Relaxed structures from a DFT study of interstitial H near the interface of SiO2 on Si(001) (model 2)

They can include metastable forms and reference structures, such as a clean host or a free molecule. Learned potentials proposed many of the starting structures, and made any amorphous part.

A periodic cell (H7O84Si167, charge +1), relaxed in r2SCAN:
258
Lattice="12.1738 0 0 0 12.1738 0 0.0833 -0.0539 29.9199" pbc="T T T"
H 12.131 8.18 0.061
Si 9.063 6.954 0.194
Si 7.013 10.743 0.523
Si 4.085 5.244 0.648
O 7.834 7.933 0.629
Si 0.921 0.403 0.807
O 8.605 5.591 0.939
O 3.832 6.792 1.049
H 3.508 1.226 1.11
Si 10.049 3.008 1.08
Si 11.158 7.758 1.083
O 2.029 11.419 1.143
Si 4.893 1.756 1.202
Si 0.012 4.097 1.209
Si 10.896 11.64 1.25
Si 7.297 8.831 1.91
O 2.967 9.094 1.89
Si 6.127 0.048 2.193
Si 8.723 4.588 2.224
Si 1.12 2.332 2.285
Si 4.71 3.755 2.352
Si 3.521 7.641 2.407
Si 9.906 1.147 2.47
Si 12.039 6.065 2.458
Si 10.983 9.654 2.46
Si 2.499 10.561 2.451
Si 6.71 4.279 3.505
Si 5.574 7.991 3.491
Si 7.909 0.653 3.612
Si 9.013 9.155 3.588
Si 4.342 11.491 3.608
Si 2.939 3.001 3.672
Si 1.779 6.67 3.702
Si 10.265 5.449 3.822
Si 0.623 10.218 3.828
Si 11.634 1.806 3.859
Si 7.26 2.475 4.948
Si 6.114 6.121 4.888
Si 3.658 1.158 4.967
Si 2.382 4.832 5.048
Si 9.628 7.34 5.042
Si 4.92 9.701 5.004
Si 8.444 10.956 4.968
Si 0.037 12.111 5.121
Si 10.974 3.642 5.152
Si 1.21 8.425 5.167
Si 5.466 1.826 6.345
Si 4.282 5.478 6.307
Si 10.306 11.462 6.333
Si 1.886 0.545 6.423
Si 9.058 3.078 6.364
Si 7.843 6.699 6.4
Si 11.491 7.883 6.432
Si 3.092 9.082 6.401
Si 6.683 10.341 6.398
Si 0.608 4.275 6.492
Si 9.419 1.086 7.534
Si 6.053 -0.007 7.726
Si 4.901 3.666 7.714
Si 1.334 2.424 7.76
Si 8.492 4.879 7.775
Si 12.146 6.094 7.825
Si 3.677 7.267 7.75
Si 7.267 8.521 7.77
Si 10.922 9.716 7.792
Si 2.477 10.906 7.777
H 10.755 1.391 8.347
Si 3.118 3.052 9.143
Si 6.69 4.254 9.137
Si 1.835 6.714 9.132
Si 5.459 7.911 9.141
Si 9.096 9.103 9.13
Si 0.619 10.322 9.114
Si 4.274 11.558 9.136
Si 7.845 0.552 9.152
Si 10.322 5.467 9.151
Si 11.89 1.872 9.359
Si 3.684 1.198 10.511
Si 7.286 2.399 10.482
Si 10.937 3.65 10.527
Si 2.451 4.881 10.475
Si 6.099 6.1 10.491
Si 9.725 7.31 10.505
Si 1.225 8.531 10.521
Si 4.872 9.749 10.506
Si 8.532 10.923 10.507
Si 0.07 12.079 10.588
Si 9.113 2.945 11.844
Si 0.627 4.261 11.832
Si 4.28 5.481 11.839
Si 1.903 0.556 11.93
Si 5.494 1.785 11.893
Si 7.911 6.724 11.868
Si 11.546 7.933 11.867
Si 3.046 9.181 11.883
Si 6.697 10.359 11.863
Si 10.359 11.499 11.899
Si 8.501 4.821 13.112
Si 9.715 1.127 13.242
Si 1.257 2.435 13.172
Si 4.906 3.653 13.196
Si 12.128 6.078 13.163
Si 3.692 7.333 13.161
Si 7.356 8.592 13.241
Si 10.982 9.71 13.345
Si 6.042 12.118 13.287
Si 2.45 10.926 13.391
Si 1.81 6.737 14.406
Si 11.604 1.786 14.476
Si 3.091 3.032 14.528
Si 6.743 4.26 14.549
Si 10.274 5.418 14.485
Si 5.521 7.954 14.532
Si 7.873 0.507 14.626
Si 9.138 9.158 14.728
Si 0.601 10.339 14.79
Si 4.284 11.491 14.784
Si 2.548 4.977 15.714
Si 10.974 3.592 15.798
Si 6.353 6.195 15.838
Si 7.402 2.437 15.871
Si 9.405 7.103 15.893
Si 12.15 0.134 16.043
Si 3.672 1.273 15.987
Si 1.163 8.343 15.999
Si 4.871 9.559 16.144
Si 8.491 10.974 16.186
O 7.87 6.644 16.451
Si 0.615 4.472 16.971
Si 4.226 6.023 17.057
Si 5.571 1.978 17.222
Si 9.353 2.596 17.206
Si 11.49 7.278 17.154
Si 10.102 0.267 17.275
Si 3.216 8.217 17.315
Si 1.798 0.893 17.365
O 12.127 5.843 17.618
Si 6.755 9.943 17.572
O 5.318 3.322 18.103
H 2.165 11.929 18.245
O 6.042 0.834 18.263
Si 1.457 2.98 18.53
O 11.336 8.08 18.548
O 9.136 3.371 18.657
Si 4.266 4.386 18.725
O 3.003 8.527 18.915
Si 6.023 11.597 19.042
O 2.888 3.587 19.05
O 9.888 10.153 19.192
O 8.836 7.825 19.439
Si 7.283 8.371 19.375
Si 10.479 11.641 19.434
O 6.248 7.107 19.505
Si 10.238 8.634 19.575
O 4.523 11.371 19.624
O 0.462 2.895 19.804
O 12.052 11.661 19.876
O 4.867 4.925 20.123
Si 8.897 3.204 20.258
O 7.057 11.686 20.289
O 7.884 1.972 20.503
Si 2.939 8.329 20.526
H 7.063 9.185 20.592
O 9.639 0.06 20.687
Si 5.375 6.357 20.672
O 2.32 0.025 20.804
O 10.304 2.873 20.975
O 8.238 4.498 20.98
O 4.07 7.263 21.012
O 1.44 7.911 20.959
O 10.969 8.657 21.003
Si 3.651 11.275 20.98
Si 8.109 0.468 21.051
Si 11.887 2.728 21.22
O 3.248 9.738 21.233
Si 0.748 12.084 21.192
Si 12.194 7.895 21.741
O 0.152 1.284 21.794
O 11.717 6.355 21.8
O 6.313 6 21.95
O 4.553 11.741 22.227
O 0.132 3.832 22.302
Si 7.341 4.787 22.314
O 0.665 10.945 22.308
H 7.92 0.364 22.499
O 6.583 3.415 22.755
Si 12.017 5.272 22.949
O 0.112 8.604 23.205
O 8.255 5.221 23.584
Si 12.221 10.184 23.575
O 1.162 5.779 23.71
Si 4.588 0.017 23.773
O 4.953 1.583 23.768
O 10.711 10.735 23.789
O 10.825 5.289 24.022
Si 6.113 2.64 24.1
O 3.131 11.911 24.421
Si 9.432 4.78 24.612
O 5.701 11.399 24.622
O 9.551 3.165 24.722
O 7.331 1.839 24.824
O 8.201 10.643 24.76
O 6.321 8.879 24.947
O 0.957 10.477 24.889
O 3.244 5.204 25.013
O 5.613 6.352 24.956
Si 9.723 11.089 25.02
O 5.505 3.742 25.103
O 9.669 0.531 25.232
Si 1.659 5.392 25.182
Si 6.722 10.393 25.338
Si 8.834 1.907 25.434
Si 4.751 5.097 25.501
Si 2.384 10.968 25.492
O 0.981 3.965 25.597
Si 6.053 7.602 25.88
O 3.316 9.701 25.874
O 9.206 5.445 26.074
O 1.283 6.607 26.193
O 10.294 10.171 26.222
O 2.905 2.432 26.583
O 7.387 7.247 26.722
O 0.446 1.543 26.806
Si 1.37 2.899 26.761
O 4.863 7.907 26.934
O 2.148 11.738 26.892
O 8.76 2.227 27.016
O 6.668 10.539 26.972
O 4.729 5.166 27.12
H 3.623 2.681 27.176
Si 8.282 6.021 27.268
Si 3.729 8.991 27.278
O 12.014 8.495 27.49
Si 1.09 7.426 27.577
Si 11.122 9.866 27.562
Si 0.896 0.221 27.663
O 7.308 4.817 27.771
O 2.424 8.289 27.923
O 11.995 11.203 27.853
O 5.433 2.922 28.076
O 1.108 3.686 28.136
Si 5.772 4.514 28.151
O 5.495 0.293 28.256
O 4.409 10.052 28.314
Si 5.821 10.866 28.34
O 9.275 0.145 28.489
Si 8.866 1.714 28.526
O 9.165 6.582 28.514
O 0.908 6.279 28.729
O 9.999 9.775 28.759
Si 5.857 1.673 29.028
O 1.259 0.74 29.162
O 7.45 1.809 29.298
Si 1.295 4.784 29.28
O 9.869 2.64 29.395
O 5.483 5.125 29.614
Si 9.382 11.084 29.57
O 2.868 4.708 29.73

A periodic cell (H7O84Si167, charge +1), relaxed in r2SCAN:
258
Lattice="12.1738 0 0 0 12.1738 0 0.0833 -0.0539 29.9199" pbc="T T T"
H 12.136 8.213 0.044
Si 9.075 6.97 0.191
Si 7.027 10.761 0.524
Si 4.107 5.263 0.652
O 7.858 7.95 0.655
Si 0.935 0.42 0.804
O 8.614 5.595 0.914
H 3.526 1.243 1.119
Si 10.061 3.025 1.078
O 3.863 6.812 1.052
Si 11.172 7.778 1.07
O 2.045 11.438 1.141
Si 4.911 1.773 1.207
Si 0.023 4.114 1.204
Si 10.91 11.658 1.248
Si 7.317 8.859 1.925
O 2.985 9.112 1.884
Si 6.147 0.066 2.198
Si 8.736 4.61 2.214
Si 1.129 2.349 2.28
Si 4.733 3.773 2.355
Si 12.059 6.09 2.441
Si 3.54 7.661 2.406
Si 2.514 10.577 2.448
Si 9.923 1.166 2.47
Si 10.997 9.67 2.453
Si 6.735 4.293 3.514
Si 5.59 8.012 3.495
Si 7.929 0.677 3.618
Si 9.034 9.2 3.606
Si 4.357 11.508 3.605
Si 2.949 3.023 3.66
Si 1.794 6.688 3.696
Si 10.278 5.486 3.797
Si 0.635 10.234 3.821
Si 11.648 1.825 3.863
Si 6.127 6.138 4.886
Si 3.66 1.178 4.951
Si 7.305 2.496 4.965
Si 2.39 4.849 5.041
Si 9.641 7.368 5.034
Si 4.937 9.722 5.007
Si 8.492 11.008 4.997
Si 10.988 3.687 5.126
Si 0.05 12.118 5.121
Si 1.223 8.442 5.161
Si 5.465 1.866 6.313
Si 4.288 5.494 6.298
Si 1.894 0.572 6.415
Si 9.115 3.086 6.377
Si 7.857 6.719 6.392
Si 11.502 7.896 6.427
Si 3.104 9.101 6.399
Si 6.715 10.362 6.387
Si 10.331 11.541 6.388
Si 0.619 4.281 6.481
Si 6.031 0.015 7.678
Si 9.788 1.25 7.691
Si 4.871 3.675 7.71
Si 3.675 7.278 7.742
Si 1.25 2.405 7.768
Si 8.503 4.893 7.759
Si 12.146 6.098 7.815
Si 7.268 8.536 7.766
Si 10.951 9.741 7.781
Si 2.484 10.925 7.77
Si 7.822 0.894 8.88
Si 11.591 1.78 9.129
Si 3.064 3.046 9.117
Si 6.674 4.297 9.112
Si 1.835 6.715 9.125
Si 5.457 7.924 9.132
Si 9.136 9.046 9.104
Si 0.633 10.326 9.12
Si 4.281 11.583 9.133
Si 10.332 5.444 9.151
H 8.396 11.921 9.819
Si 3.659 1.214 10.498
Si 7.263 2.47 10.496
Si 10.956 3.595 10.473
Si 2.443 4.877 10.464
Si 6.092 6.121 10.489
Si 9.747 7.274 10.513
Si 1.232 8.53 10.516
Si 4.861 9.756 10.489
Si 0.03 12.123 10.512
Si 8.627 10.638 10.731
Si 9.134 2.952 11.823
Si 0.611 4.244 11.802
Si 4.273 5.48 11.828
Si 1.86 0.562 11.889
Si 5.472 1.787 11.878
Si 7.916 6.715 11.865
Si 11.562 7.924 11.872
Si 3.046 9.182 11.882
Si 6.646 10.337 11.904
Si 10.438 11.477 11.957
Si 8.506 4.811 13.111
Si 9.708 1.126 13.233
Si 1.252 2.435 13.154
Si 4.904 3.655 13.19
Si 12.134 6.057 13.15
Si 3.691 7.329 13.156
Si 7.361 8.566 13.262
Si 6.04 12.137 13.292
Si 11.018 9.678 13.386
Si 2.436 10.939 13.366
Si 1.809 6.73 14.401
Si 11.604 1.785 14.466
Si 3.086 3.029 14.516
Si 6.744 4.256 14.543
Si 10.278 5.416 14.481
Si 5.515 7.939 14.541
Si 7.877 0.507 14.628
Si 9.145 9.153 14.741
Si 0.627 10.332 14.812
Si 4.27 11.494 14.77
Si 2.553 4.973 15.71
Si 10.977 3.589 15.793
Si 6.356 6.182 15.843
Si 7.405 2.439 15.87
Si 9.408 7.094 15.899
Si 12.151 0.136 16.039
Si 3.671 1.276 15.981
Si 1.174 8.331 16.006
Si 4.867 9.56 16.137
Si 8.492 10.974 16.188
O 7.873 6.632 16.455
Si 0.62 4.466 16.967
Si 4.229 6.016 17.058
Si 5.572 1.978 17.217
Si 9.357 2.597 17.205
Si 11.494 7.272 17.158
Si 10.104 0.269 17.275
Si 3.223 8.21 17.318
Si 1.799 0.894 17.362
O 12.131 5.835 17.617
Si 6.752 9.942 17.568
O 5.318 3.316 18.105
H 2.167 11.926 18.237
O 6.046 0.83 18.252
Si 1.46 2.978 18.53
O 11.338 8.069 18.554
O 9.142 3.373 18.655
Si 4.269 4.382 18.728
O 3.012 8.527 18.916
Si 6.024 11.597 19.037
O 2.889 3.586 19.053
O 9.898 10.152 19.183
O 8.836 7.83 19.44
Si 7.281 8.372 19.373
Si 10.483 11.642 19.433
O 6.248 7.107 19.502
Si 10.241 8.634 19.576
O 4.525 11.376 19.619
O 0.462 2.895 19.8
O 12.055 11.667 19.874
O 4.87 4.925 20.124
Si 8.901 3.205 20.257
O 7.061 11.687 20.282
O 7.889 1.974 20.498
Si 2.945 8.333 20.528
H 7.058 9.188 20.587
O 9.64 0.057 20.685
Si 5.378 6.358 20.672
O 2.324 0.027 20.801
Si 8.11 0.469 21.047
O 10.307 2.872 20.976
O 8.244 4.501 20.977
O 4.072 7.263 21.014
O 1.443 7.922 20.959
O 10.97 8.663 21.005
Si 3.656 11.28 20.979
Si 11.891 2.731 21.219
O 3.26 9.742 21.233
Si 0.752 12.088 21.191
Si 12.198 7.902 21.742
O 0.159 1.288 21.794
O 11.723 6.361 21.796
O 6.32 6.004 21.947
O 4.561 11.752 22.222
O 0.137 3.839 22.296
Si 7.349 4.793 22.313
O 0.67 10.947 22.305
H 7.919 0.366 22.495
O 6.594 3.42 22.752
Si 12.024 5.279 22.945
O 0.114 8.61 23.206
O 8.262 5.232 23.581
Si 12.226 10.191 23.576
O 1.17 5.787 23.705
Si 4.595 0.028 23.769
O 4.958 1.595 23.764
O 10.717 10.746 23.788
O 10.832 5.298 24.018
Si 6.119 2.649 24.099
O 3.136 11.92 24.413
Si 9.439 4.791 24.611
O 5.708 11.413 24.619
O 9.555 3.176 24.72
O 7.336 1.848 24.825
O 8.207 10.654 24.757
O 6.323 8.893 24.942
O 0.965 10.485 24.887
O 3.25 5.216 25.01
O 5.617 6.366 24.951
Si 9.729 11.101 25.019
O 5.513 3.756 25.098
O 9.675 0.542 25.23
Si 1.666 5.406 25.179
Si 6.728 10.406 25.336
Si 8.84 1.918 25.433
Si 4.757 5.109 25.498
Si 2.392 10.979 25.489
O 0.985 3.981 25.597
Si 6.057 7.615 25.875
O 3.326 9.714 25.872
O 9.216 5.461 26.071
O 1.292 6.624 26.186
O 10.3 10.183 26.221
O 2.92 2.448 26.557
O 7.394 7.262 26.711
O 0.458 1.56 26.806
Si 1.386 2.913 26.755
O 4.871 7.919 26.932
O 2.158 11.754 26.886
O 8.769 2.241 27.015
O 6.675 10.553 26.97
O 4.738 5.178 27.117
H 3.636 2.676 27.161
Si 8.29 6.039 27.263
Si 3.738 9.005 27.277
O 12.023 8.51 27.484
Si 1.099 7.44 27.573
Si 11.132 9.88 27.56
Si 0.906 0.236 27.66
O 7.318 4.832 27.764
O 12.005 11.218 27.846
O 2.432 8.303 27.921
O 5.444 2.934 28.075
O 1.146 3.697 28.135
Si 5.782 4.527 28.148
O 5.504 0.308 28.258
O 4.418 10.066 28.313
Si 5.831 10.88 28.34
O 9.287 0.16 28.486
Si 8.877 1.728 28.525
O 9.167 6.611 28.508
O 0.919 6.29 28.723
O 10.011 9.79 28.759
Si 5.868 1.687 29.03
O 1.274 0.752 29.158
O 7.462 1.823 29.297
Si 1.313 4.799 29.279
O 9.88 2.655 29.392
O 5.498 5.139 29.61
Si 9.396 11.1 29.57
O 2.882 4.733 29.742

A periodic cell (H7O84Si167, charge +1), relaxed in r2SCAN:
258
Lattice="12.1738 0 0 0 12.1738 0 0.0833 -0.0539 29.9199" pbc="T T T"
H 12.127 8.186 0.051
Si 9.066 6.957 0.195
Si 7.022 10.751 0.522
Si 4.099 5.246 0.65
O 7.849 7.941 0.649
Si 0.925 0.41 0.801
O 8.6 5.586 0.922
O 3.845 6.794 1.046
H 3.518 1.225 1.104
Si 10.057 3.013 1.075
Si 11.161 7.761 1.078
O 2.033 11.423 1.129
Si 4.902 1.758 1.2
Si 0.019 4.102 1.202
Si 10.902 11.647 1.245
Si 7.308 8.848 1.921
O 2.972 9.098 1.875
Si 6.14 0.055 2.195
Si 8.728 4.593 2.216
Si 1.123 2.337 2.281
Si 4.725 3.754 2.352
Si 12.047 6.07 2.45
Si 3.528 7.648 2.399
Si 2.503 10.565 2.437
Si 9.913 1.154 2.468
Si 10.986 9.659 2.452
Si 6.728 4.266 3.511
Si 5.578 7.998 3.486
Si 7.921 0.664 3.618
Si 9.024 9.187 3.604
Si 4.344 11.498 3.594
Si 2.944 3.006 3.662
Si 1.785 6.676 3.693
Si 10.267 5.459 3.808
Si 0.628 10.224 3.815
Si 11.639 1.815 3.86
Si 6.113 6.116 4.867
Si 3.661 1.163 4.954
Si 7.302 2.478 4.975
Si 2.382 4.837 5.038
Si 9.631 7.351 5.029
Si 4.923 9.712 4.993
Si 8.482 10.994 4.997
Si 10.967 3.657 5.145
Si 0.043 12.109 5.112
Si 1.213 8.432 5.155
Si 5.468 1.839 6.322
Si 4.282 5.477 6.293
Si 1.885 0.565 6.405
Si 9.107 3.036 6.414
Si 7.842 6.679 6.367
Si 11.494 7.886 6.422
Si 3.094 9.092 6.392
Si 6.691 10.357 6.377
Si 10.327 11.539 6.38
Si 0.61 4.272 6.476
Si 6.059 0.011 7.699
Si 9.749 1.191 7.742
Si 4.875 3.66 7.705
Si 3.666 7.266 7.732
Si 7.237 8.499 7.715
Si 1.25 2.401 7.761
Si 8.496 4.872 7.757
Si 12.137 6.09 7.809
Si 10.931 9.737 7.764
Si 2.471 10.92 7.761
Si 9.084 9.051 9.048
Si 7.884 0.639 9.051
Si 11.583 1.792 9.114
Si 3.065 3.042 9.11
Si 6.682 4.253 9.116
Si 10.315 5.466 9.148
Si 1.827 6.709 9.115
Si 5.449 7.905 9.122
Si 0.616 10.32 9.112
Si 4.278 11.573 9.114
Si 8.218 10.85 10.261
Si 0.103 -0.011 10.491
Si 3.689 1.215 10.486
Si 7.285 2.404 10.473
Si 10.953 3.61 10.463
Si 2.443 4.875 10.456
Si 6.093 6.096 10.473
Si 9.716 7.314 10.497
Si 1.222 8.528 10.505
Si 4.83 9.742 10.476
H 9.552 10.999 11.132
Si 9.126 2.972 11.804
Si 0.608 4.255 11.793
Si 4.272 5.483 11.819
Si 1.909 0.583 11.895
Si 5.491 1.801 11.874
Si 7.905 6.721 11.852
Si 11.547 7.938 11.852
Si 3.028 9.178 11.877
Si 6.624 10.341 11.877
Si 10.665 11.6 12.103
Si 8.505 4.824 13.101
Si 12.129 6.073 13.139
Si 3.696 7.334 13.149
Si 1.259 2.451 13.15
Si 4.905 3.664 13.184
Si 7.366 8.587 13.229
Si 9.698 1.186 13.26
Si 6.032 12.141 13.275
Si 11.042 9.673 13.405
Si 2.448 10.944 13.365
Si 1.811 6.739 14.39
Si 11.622 1.803 14.481
Si 3.09 3.041 14.516
Si 6.746 4.266 14.534
Si 10.279 5.425 14.472
Si 5.526 7.958 14.523
Si 7.866 0.505 14.624
Si 9.139 9.171 14.728
Si 0.649 10.341 14.826
Si 4.279 11.499 14.771
Si 2.551 4.984 15.707
Si 10.978 3.608 15.8
Si 6.361 6.198 15.828
Si 7.402 2.445 15.861
Si 9.412 7.108 15.884
Si 12.155 0.144 16.047
Si 3.671 1.283 15.976
Si 1.188 8.334 16.006
Si 4.874 9.564 16.133
Si 8.493 10.982 16.188
O 7.878 6.649 16.441
Si 0.622 4.483 16.971
Si 4.237 6.024 17.048
Si 11.498 7.288 17.148
Si 5.572 1.983 17.212
Si 9.353 2.604 17.2
Si 10.104 0.276 17.275
Si 3.234 8.213 17.316
Si 1.805 0.906 17.365
O 12.129 5.852 17.618
Si 6.755 9.946 17.567
O 5.324 3.323 18.1
O 6.045 0.834 18.246
H 2.171 11.94 18.242
Si 1.464 2.991 18.531
O 11.34 8.098 18.537
O 9.131 3.379 18.649
Si 4.276 4.392 18.72
O 3.019 8.529 18.913
O 2.896 3.598 19.046
Si 6.024 11.603 19.035
O 9.887 10.161 19.192
O 8.843 7.831 19.429
Si 7.29 8.377 19.371
Si 10.48 11.649 19.436
O 6.253 7.115 19.502
Si 10.243 8.643 19.57
O 4.525 11.38 19.617
O 0.472 2.907 19.805
O 12.053 11.671 19.872
O 4.877 4.933 20.116
Si 8.899 3.211 20.252
O 7.06 11.694 20.279
O 7.886 1.979 20.496
Si 2.947 8.334 20.526
H 7.075 9.195 20.585
O 9.639 0.068 20.687
Si 5.383 6.364 20.671
O 2.323 0.031 20.797
Si 8.108 0.476 21.047
O 10.309 2.876 20.961
O 8.245 4.505 20.976
O 4.077 7.268 21.014
O 1.446 7.918 20.952
O 10.976 8.662 20.996
Si 3.655 11.283 20.977
Si 11.89 2.736 21.218
O 3.256 9.745 21.229
Si 0.751 12.09 21.189
Si 12.202 7.901 21.737
O 0.156 1.291 21.79
O 11.724 6.361 21.795
O 6.322 6.007 21.946
O 4.559 11.751 22.22
O 0.129 3.838 22.302
Si 7.349 4.794 22.313
O 0.67 10.949 22.301
H 7.914 0.371 22.494
O 6.591 3.422 22.749
Si 12.021 5.28 22.948
O 0.118 8.611 23.199
O 8.262 5.229 23.582
Si 12.227 10.191 23.572
O 1.169 5.787 23.704
Si 4.596 0.025 23.769
O 4.962 1.591 23.762
O 10.718 10.743 23.783
O 10.83 5.303 24.021
Si 6.121 2.647 24.097
O 3.139 11.919 24.414
Si 9.439 4.789 24.612
O 5.71 11.406 24.614
O 9.56 3.174 24.717
O 7.34 1.847 24.818
O 8.208 10.651 24.753
O 6.328 8.886 24.939
O 0.966 10.485 24.883
O 3.251 5.214 25.005
O 5.62 6.359 24.95
Si 9.73 11.097 25.016
O 5.513 3.751 25.097
O 9.677 0.538 25.225
Si 1.667 5.401 25.178
Si 6.73 10.399 25.333
Si 8.844 1.915 25.43
Si 4.756 5.104 25.498
Si 2.392 10.977 25.489
O 0.986 3.974 25.59
Si 6.059 7.609 25.874
O 3.325 9.711 25.87
O 9.213 5.454 26.073
O 1.291 6.616 26.187
O 10.303 10.176 26.215
O 2.918 2.452 26.559
O 7.393 7.255 26.714
O 0.456 1.553 26.799
Si 1.381 2.908 26.752
O 4.869 7.915 26.927
O 2.156 11.751 26.886
O 8.77 2.235 27.012
O 6.676 10.545 26.966
O 4.735 5.173 27.116
H 3.629 2.665 27.174
Si 8.286 6.03 27.266
Si 3.737 9 27.274
O 12.022 8.502 27.485
Si 1.099 7.433 27.574
Si 11.13 9.872 27.558
Si 0.901 0.231 27.658
O 7.312 4.824 27.763
O 12.003 11.21 27.842
O 2.431 8.299 27.918
O 5.438 2.927 28.071
O 1.128 3.693 28.129
Si 5.777 4.519 28.147
O 5.506 0.301 28.249
O 4.418 10.06 28.309
Si 5.831 10.873 28.337
O 9.28 0.151 28.482
Si 8.874 1.72 28.522
O 9.163 6.597 28.512
O 0.924 6.284 28.724
O 10.007 9.783 28.753
Si 5.865 1.68 29.025
O 1.263 0.75 29.156
O 7.458 1.82 29.292
Si 1.308 4.788 29.278
O 9.879 2.644 29.389
O 5.493 5.128 29.61
Si 9.39 11.091 29.566
O 2.879 4.709 29.735
